Relaxed structures: BaTa2As2O11

The amount of Nb in BaTa2As2O11 was varied, by putting it in place of one Ta atom in cells of 64 and 32 atoms. In each cell the atoms and the lattice relaxed.

BaTa2As2O11 (R-3m), relaxed in HSE06:
{"group": "R-3m", "cell": {"a": 5.451, "c": 29.168}, "sites": [["As", "6c", 0, 0, 0.3993], ["Ba", "3a", 0, 0, 0], ["O", "6c", 0, 0, 0.3429], ["O", "9d", 0, 0.5, 0.5], ["O", "18h", 0.0036, 0.5018, 0.752], ["Ta", "6c", 0, 0, 0.1309]]}

BaTa2As2O11 (R-3m), relaxed in HSEsol:
{"group": "R-3m", "cell": {"a": 5.417, "c": 28.728}, "sites": [["As", "6c", 0, 0, 0.3979], ["Ba", "3a", 0, 0, 0], ["O", "6c", 0, 0, 0.3409], ["O", "9d", 0, 0.5, 0.5], ["O", "18h", 0.0038, 0.5019, 0.751], ["Ta", "6c", 0, 0, 0.1304]]}

Nb substituting for Ta in BaTa2As2O11 (R-3m), 12.5% Nb, relaxed in HSE06:
{"group": "R3m", "cell": {"a": 10.902, "c": 29.157}, "sites": [["As", "3a", 0, 0, 0.3992], ["As", "3a", 0, 0, 0.6006], ["As", "9b", 0.0003, 0.5001, 0.3994], ["As", "9b", 0.0003, 0.5002, 0.6007], ["Ba", "3a", 0, 0, 0.9992], ["Ba", "9b", 0.1669, 0.3338, 0.3332], ["Nb", "3a", 0, 0, 0.8683], ["O", "3a", 0, 0, 0.3429], ["O", "3a", 0, 0, 0.657], ["O", "9b", 0.001, 0.5005, 0.3429], ["O", "9b", 0.0824, 0.1648, 0.9149], ["O", "9b", 0.0833, 0.1667, 0.1665], ["O", "9b", 0.0842, 0.1684, 0.4187], ["O", "9b", 0.165, 0.0825, 0.0852], ["O", "9b", 0.1663, 0.0831, 0.8335], ["O", "9b", 0.1673, 0.3345, 0.9905], ["O", "9b", 0.1685, 0.0842, 0.5813], ["O", "18c", 0, 0.2501, 0.5001], ["O", "18c", 0.0018, 0.2506, 0.248], ["O", "18c", 0.0845, 0.416, 0.4188], ["Ta", "3a", 0, 0, 0.1306], ["Ta", "9b", 0.0007, 0.5004, 0.8692], ["Ta", "9b", 0.0009, 0.5004, 0.1309]]}

Nb substituting for Ta in BaTa2As2O11 (R-3m), 12.5% Nb, relaxed in PBEsol:
{"group": "R3m", "cell": {"a": 10.921, "c": 28.738}, "sites": [["As", "3a", 0, 0, 0.1031], ["As", "3a", 0, 0, 0.8971], ["As", "9b", 0.1667, 0.3335, 0.4362], ["As", "9b", 0.1668, 0.3335, 0.2303], ["Ba", "3a", 0, 0, 0.5006], ["Ba", "9b", 0.0004, 0.5002, 0.5001], ["Nb", "3a", 0, 0, 0.6308], ["O", "3a", 0, 0, 0.1608], ["O", "3a", 0, 0, 0.8394], ["O", "9b", 0.0013, 0.5007, 0.8392], ["O", "9b", 0.082, 0.1639, 0.4163], ["O", "9b", 0.0833, 0.1665, 0.6666], ["O", "9b", 0.0847, 0.1695, 0.9172], ["O", "9b", 0.164, 0.082, 0.5836], ["O", "9b", 0.1667, 0.0833, 0.3334], ["O", "9b", 0.167, 0.334, 0.4939], ["O", "9b", 0.1694, 0.0847, 0.0829], ["O", "18c", 0.0028, 0.2512, 0.7494], ["O", "18c", 0.0833, 0.4166, 0.6666], ["O", "18c", 0.085, 0.4155, 0.9172], ["Ta", "3a", 0, 0, 0.37], ["Ta", "9b", 0.1669, 0.3339, 0.9634], ["Ta", "9b", 0.1671, 0.3342, 0.7032]]}

Nb substituting for Ta in BaTa2As2O11 (R-3m), 12.5% Nb, relaxed in r2SCAN:
{"group": "R3m", "cell": {"a": 10.914, "c": 28.946}, "sites": [["As", "3a", 0, 0, 0.3979], ["As", "3a", 0, 0, 0.6018], ["As", "9b", 0.0002, 0.5001, 0.3981], ["As", "9b", 0.1667, 0.3334, 0.9354], ["Ba", "3a", 0, 0, 0.9995], ["Ba", "9b", 0.1668, 0.3337, 0.3332], ["Nb", "3a", 0, 0, 0.8689], ["O", "3a", 0, 0, 0.3409], ["O", "3a", 0, 0, 0.6588], ["O", "9b", 0.0005, 0.5002, 0.3411], ["O", "9b", 0.0825, 0.1651, 0.9159], ["O", "9b", 0.0833, 0.1667, 0.1666], ["O", "9b", 0.0842, 0.1684, 0.4178], ["O", "9b", 0.1649, 0.0824, 0.0845], ["O", "9b", 0.1667, 0.0833, 0.8334], ["O", "9b", 0.1676, 0.3352, 0.9924], ["O", "9b", 0.1685, 0.0843, 0.5821], ["O", "18c", 0.0019, 0.2507, 0.2488], ["O", "18c", 0.0834, 0.4167, 0.1667], ["O", "18c", 0.0844, 0.4159, 0.418], ["Ta", "3a", 0, 0, 0.1303], ["Ta", "9b", 0.0006, 0.5003, 0.8696], ["Ta", "9b", 0.001, 0.5005, 0.1305]]}

Nb substituting for Ta in BaTa2As2O11 (R-3m), 12.5% Nb, relaxed in HSEsol:
{"group": "R3m", "cell": {"a": 10.835, "c": 28.717}, "sites": [["As", "3a", 0, 0, 0.398], ["As", "3a", 0, 0, 0.6022], ["As", "9b", 0.1668, 0.3336, 0.9354], ["As", "9b", 0.1668, 0.3337, 0.7312], ["Ba", "3a", 0, 0, 0.0007], ["Ba", "9b", 0.0004, 0.5002, 0.0001], ["Nb", "3a", 0, 0, 0.1311], ["O", "3a", 0, 0, 0.3409], ["O", "3a", 0, 0, 0.6592], ["O", "9b", 0.001, 0.5005, 0.3408], ["O", "9b", 0.0824, 0.1648, 0.9158], ["O", "9b", 0.0831, 0.1663, 0.1665], ["O", "9b", 0.0843, 0.1686, 0.4177], ["O", "9b", 0.1647, 0.0824, 0.0842], ["O", "9b", 0.1667, 0.0833, 0.8335], ["O", "9b", 0.1671, 0.3343, 0.9925], ["O", "9b", 0.1685, 0.0842, 0.5823], ["O", "18c", 0.0019, 0.2508, 0.2488], ["O", "18c", 0.0833, 0.4166, 0.1666], ["O", "18c", 0.0845, 0.416, 0.4177], ["Ta", "3a", 0, 0, 0.8698], ["Ta", "9b", 0.167, 0.334, 0.4636], ["Ta", "9b", 0.1671, 0.3341, 0.2029]]}

Nb substituting for Ta in BaTa2As2O11 (R-3m), 25% Nb, relaxed in HSE06:
32
Lattice="-5.4509 0 0 2.7255 -4.7206 0 -2.7255 -1.5735 19.4287" pbc="T T T"
Ba -2.725 -4.721 0.011
O -2.725 -1.574 0.277
As -2.725 -1.574 1.923
O -2.725 -3.165 2.482
O -4.104 -0.778 2.482
O -1.347 -0.778 2.482
Ta -2.725 -4.721 3.82
O -1.362 -3.933 4.858
O 1.362 -3.933 4.858
O 0 -1.575 4.858
Ta 0 -3.147 5.907
O 0 -4.705 7.23
O -4.102 -2.368 7.23
O -1.349 -2.368 7.23
As -2.725 -1.574 7.796
O -2.725 -1.574 9.441
Ba -5.451 -3.147 9.734
O -2.725 -4.721 9.989
As -2.725 -4.721 11.636
O -4.102 -3.926 12.201
O -1.348 -3.926 12.201
O -5.451 -1.59 12.201
Nb -5.451 -3.147 13.532
O -5.451 -4.717 14.567
O -6.81 -2.362 14.567
O -4.091 -2.362 14.567
Ta -2.725 -1.574 15.612
O -4.102 -5.515 16.935
O -1.349 -5.515 16.935
O -2.725 -3.131 16.935
As -2.725 -4.721 17.501
O -2.725 -4.721 19.145

Nb substituting for Ta in BaTa2As2O11 (R-3m), 25% Nb, relaxed in PBEsol:
32
Lattice="-5.4611 0 0 2.7306 -4.7295 0 -2.7306 -1.5765 19.1506" pbc="T T T"
Ba -2.731 -4.729 0.008
O -2.731 -1.576 0.173
As -2.731 -1.576 1.832
O -2.731 -3.18 2.406
O -4.12 -0.775 2.406
O -1.342 -0.775 2.406
Ta -2.731 -4.729 3.745
O -1.365 -3.941 4.789
O 1.365 -3.941 4.789
O 0 -1.577 4.789
Ta 0 -3.153 5.842
O 0 -4.704 7.169
O -4.118 -2.378 7.169
O -1.343 -2.378 7.169
As -2.731 -1.576 7.749
O -2.731 -1.576 9.407
Ba -5.461 -3.153 9.588
O -2.731 -4.729 9.74
As -2.731 -4.729 11.4
O -4.118 -3.929 11.981
O -1.344 -3.929 11.981
O -5.461 -1.602 11.981
Nb -5.461 -3.153 13.315
O -5.461 -4.727 14.36
O -6.825 -2.366 14.36
O -4.098 -2.366 14.36
Ta -2.731 -1.576 15.411
O -4.118 -5.531 16.739
O -1.343 -5.531 16.739
O -2.731 -3.127 16.739
As -2.731 -4.729 17.318
O -2.731 -4.729 18.976

Nb substituting for Ta in BaTa2As2O11 (R-3m), 25% Nb, relaxed in r2SCAN:
32
Lattice="-5.458 0 0 2.729 -4.7268 0 -2.729 -1.5756 19.2919" pbc="T T T"
Ba -2.729 -4.727 0.01
O -2.729 -1.576 0.225
As -2.729 -1.576 1.876
O -2.729 -3.169 2.445
O -4.109 -0.779 2.445
O -1.349 -0.779 2.445
Ta -2.729 -4.727 3.783
O -1.364 -3.939 4.824
O 1.364 -3.939 4.824
O 0 -1.576 4.824
Ta 0 -3.151 5.875
O 0 -4.71 7.2
O -4.108 -2.372 7.2
O -1.35 -2.372 7.2
As -2.729 -1.576 7.775
O -2.729 -1.576 9.425
Ba -5.458 -3.151 9.657
O -2.729 -4.727 9.859
As -2.729 -4.727 11.511
O -4.107 -3.931 12.087
O -1.351 -3.931 12.087
O -5.458 -1.591 12.087
Nb -5.458 -3.151 13.423
O 0 -4.726 14.468
O -4.094 -2.364 14.468
O -1.364 -2.364 14.468
Ta -2.729 -1.576 15.518
O -4.108 -5.523 16.843
O -1.35 -5.523 16.843
O -2.729 -3.135 16.843
As -2.729 -4.727 17.418
O -2.729 -4.727 19.068

Nb substituting for Ta in BaTa2As2O11 (R-3m), 25% Nb, relaxed in r2SCAN+D3(BJ):
32
Lattice="-5.4467 0 0 2.7234 -4.717 0 -2.7234 -1.5723 19.1682" pbc="T T T"
Ba -2.723 -4.717 0.01
O -2.723 -1.572 0.191
As -2.723 -1.572 1.842
O -2.723 -3.163 2.416
O -4.101 -0.777 2.416
O -1.346 -0.777 2.416
Ta -2.723 -4.717 3.752
O -1.361 -3.93 4.793
O 1.361 -3.93 4.793
O 0 -1.573 4.793
Ta 0 -3.145 5.844
O 0 -4.701 7.168
O -4.099 -2.367 7.168
O -1.348 -2.367 7.168
As -2.723 -1.572 7.747
O -2.723 -1.572 9.397
Ba -5.447 -3.145 9.595
O -2.723 -4.717 9.764
As -2.723 -4.717 11.415
O -4.098 -3.923 11.996
O -1.349 -3.923 11.996
O -5.447 -1.588 11.996
Nb -5.447 -3.145 13.331
O 0 -4.716 14.375
O -4.086 -2.359 14.375
O -1.361 -2.359 14.375
Ta -2.723 -1.572 15.425
O -4.099 -5.511 16.749
O -1.348 -5.511 16.749
O -2.723 -3.129 16.749
As -2.723 -4.717 17.328
O -2.723 -4.717 18.977

Nb substituting for Ta in BaTa2As2O11 (R-3m), 25% Nb, relaxed in HSEsol:
32
Lattice="-5.4169 0 0 2.7085 -4.6912 0 -2.7085 -1.5637 19.1358" pbc="T T T"
Ba -2.708 -4.691 0.008
O -2.708 -1.564 0.214
As -2.708 -1.564 1.854
O -2.708 -3.146 2.418
O -4.079 -0.772 2.418
O -1.338 -0.772 2.418
Ta -2.708 -4.691 3.747
O -1.353 -3.909 4.785
O 1.353 -3.909 4.785
O 0 -1.565 4.785
Ta 0 -3.127 5.832
O 0 -4.674 7.149
O -4.077 -2.354 7.149
O -1.34 -2.354 7.149
As -2.708 -1.564 7.719
O -2.708 -1.564 9.357
Ba -5.417 -3.127 9.584
O -2.708 -4.691 9.78
As -2.708 -4.691 11.42
O -4.078 -3.901 11.989
O -1.339 -3.901 11.989
O -5.417 -1.581 11.989
Nb -5.417 -3.127 13.313
O -5.417 -4.688 14.347
O -6.768 -2.347 14.347
O -4.066 -2.347 14.347
Ta -2.708 -1.564 15.391
O -4.078 -5.482 16.708
O -1.339 -5.482 16.708
O -2.708 -3.11 16.708
As -2.708 -4.691 17.278
O -2.708 -4.691 18.916
